Relaxed structures from a DFT study of tmm adsorbed on Mo(111)

They can include metastable forms and reference structures, such as a clean host or a free molecule. Learned potentials proposed many of the starting structures, and made any amorphous part.

A slab (C4H6Mo84), relaxed in rev-vdW-DF2 with the first 42 atoms held:
94
Lattice="11.7814 0 0 -5.8907 10.203 0 0 0 25" pbc="T T F"
Mo 9.257 0.486 6
Mo 1.683 1.943 6
Mo 5.891 3.401 6
Mo -1.683 4.859 6
Mo 2.525 6.316 6
Mo 6.732 7.774 6
Mo -0.841 9.231 6
Mo 6.732 0.972 6.909
Mo -0.841 2.429 6.909
Mo 3.366 3.887 6.909
Mo 7.574 5.344 6.909
Mo 0 6.802 6.909
Mo 4.208 8.26 6.909
Mo -3.366 9.717 6.909
Mo 0 0 7.818
Mo 4.208 1.458 7.818
Mo 8.415 2.915 7.818
Mo 0.842 4.373 7.818
Mo 5.049 5.83 7.818
Mo -2.525 7.288 7.818
Mo 1.683 8.745 7.818
Mo 9.257 0.486 8.727
Mo 1.683 1.943 8.727
Mo 5.891 3.401 8.727
Mo -1.683 4.859 8.727
Mo 2.525 6.316 8.727
Mo 6.732 7.774 8.727
Mo -0.841 9.231 8.727
Mo 6.732 0.972 9.636
Mo -0.841 2.429 9.636
Mo 3.366 3.887 9.636
Mo 7.574 5.344 9.636
Mo 0 6.802 9.636
Mo 4.208 8.26 9.636
Mo -3.366 9.717 9.636
Mo 0 0 10.545
Mo 4.208 1.458 10.545
Mo 8.415 2.915 10.545
Mo 0.842 4.373 10.545
Mo 5.049 5.83 10.545
Mo -2.525 7.288 10.545
Mo 1.683 8.745 10.545
Mo 9.254 0.481 11.465
Mo 1.685 1.947 11.463
Mo 5.889 3.402 11.461
Mo -1.68 4.858 11.466
Mo 2.53 6.322 11.476
Mo 6.73 7.77 11.465
Mo -0.842 9.231 11.461
Mo 6.735 0.961 12.383
Mo -0.839 2.416 12.39
Mo 3.368 3.89 12.397
Mo 7.572 5.341 12.387
Mo 0.005 6.8 12.401
Mo 4.209 8.258 12.4
Mo -3.379 9.716 12.386
Mo 4.199 1.452 13.286
Mo 8.418 2.914 13.291
Mo 0.835 4.369 13.298
Mo 5.035 5.857 13.301
Mo -2.528 7.288 13.289
Mo 1.708 8.738 13.303
Mo 5.868 10.179 13.277
Mo 9.28 0.476 14.226
Mo 5.883 3.388 14.246
Mo 6.716 7.796 14.224
Mo 1.668 1.929 14.255
Mo -1.686 4.857 14.269
Mo 2.52 6.317 14.283
Mo -0.86 9.23 14.251
Mo 6.735 0.963 14.996
Mo -0.839 2.402 15.027
Mo 3.367 3.883 15.019
Mo 7.561 5.347 14.999
Mo -0.001 6.806 15.026
Mo -3.401 9.72 15.023
Mo 4.202 8.253 15.257
Mo 4.2 1.447 15.733
Mo 8.396 2.921 15.73
Mo 0.83 4.352 15.739
Mo -2.518 7.289 15.731
Mo 5.086 5.788 15.777
Mo 1.635 8.778 15.78
Mo 0.055 0.076 15.88
C 5.046 7.347 17.43
C 3.183 8.935 17.428
C 4.631 8.747 17.582
H 6.094 7.164 17.715
H 2.839 9.944 17.715
H 4.345 6.669 17.965
H 2.624 8.139 17.966
C 5.519 9.789 17.998
H 10.962 0.487 18.433
H -5.303 9.49 18.436

A slab (C4H6Mo84), relaxed in rev-vdW-DF2 with the first 42 atoms held:
94
Lattice="11.7814 0 0 -5.8907 10.203 0 0 0 25" pbc="T T F"
Mo 9.257 0.486 6
Mo 1.683 1.943 6
Mo 5.891 3.401 6
Mo -1.683 4.859 6
Mo 2.525 6.316 6
Mo 6.732 7.774 6
Mo -0.841 9.231 6
Mo 6.732 0.972 6.909
Mo -0.841 2.429 6.909
Mo 3.366 3.887 6.909
Mo 7.574 5.344 6.909
Mo 0 6.802 6.909
Mo 4.208 8.26 6.909
Mo -3.366 9.717 6.909
Mo 0 0 7.818
Mo 4.208 1.458 7.818
Mo 8.415 2.915 7.818
Mo 0.842 4.373 7.818
Mo 5.049 5.83 7.818
Mo -2.525 7.288 7.818
Mo 1.683 8.745 7.818
Mo 9.257 0.486 8.727
Mo 1.683 1.943 8.727
Mo 5.891 3.401 8.727
Mo -1.683 4.859 8.727
Mo 2.525 6.316 8.727
Mo 6.732 7.774 8.727
Mo -0.841 9.231 8.727
Mo 6.732 0.972 9.636
Mo -0.841 2.429 9.636
Mo 3.366 3.887 9.636
Mo 7.574 5.344 9.636
Mo 0 6.802 9.636
Mo 4.208 8.26 9.636
Mo -3.366 9.717 9.636
Mo 0 0 10.545
Mo 4.208 1.458 10.545
Mo 8.415 2.915 10.545
Mo 0.842 4.373 10.545
Mo 5.049 5.83 10.545
Mo -2.525 7.288 10.545
Mo 1.683 8.745 10.545
Mo 9.256 0.493 11.467
Mo 1.68 1.943 11.464
Mo 5.897 3.402 11.47
Mo -1.679 4.86 11.465
Mo 2.527 6.312 11.467
Mo 6.729 7.776 11.469
Mo -0.846 9.226 11.463
Mo 6.724 0.96 12.367
Mo -0.846 2.427 12.395
Mo 3.365 3.873 12.4
Mo 7.571 5.334 12.395
Mo 0.005 6.802 12.389
Mo 4.198 8.254 12.402
Mo -3.366 9.715 12.393
Mo 4.224 1.446 13.263
Mo 8.403 2.905 13.297
Mo 0.847 4.372 13.294
Mo 5.039 5.83 13.3
Mo -2.535 7.284 13.293
Mo 1.666 8.765 13.261
Mo 5.886 10.197 13.297
Mo 9.231 0.469 14.246
Mo 5.87 3.372 14.248
Mo -0.846 9.232 14.224
Mo 1.703 1.938 14.267
Mo -1.686 4.856 14.258
Mo 2.513 6.338 14.275
Mo 6.717 7.769 14.275
Mo -0.853 2.426 15.012
Mo 3.37 3.853 15.031
Mo 7.566 5.324 15.018
Mo 0.005 6.822 15.016
Mo 4.165 8.267 15.035
Mo -3.351 9.727 15.02
Mo 6.745 0.994 15.122
Mo 11.775 0 15.732
Mo 0.834 4.371 15.737
Mo 5.034 5.824 15.736
Mo -2.543 7.261 15.733
Mo 4.186 1.379 15.85
Mo 8.428 2.935 15.784
Mo 1.608 8.721 15.847
C 7.335 1.669 17.382
C 6.404 0.594 17.71
H 8.366 1.45 17.726
H 6.973 2.657 17.73
C 5.007 0.922 17.877
C 1.04 9.461 17.877
H 4.829 1.939 18.272
H 2.072 9.431 18.273
H 4.388 0.163 18.369
H 0.377 8.738 18.367
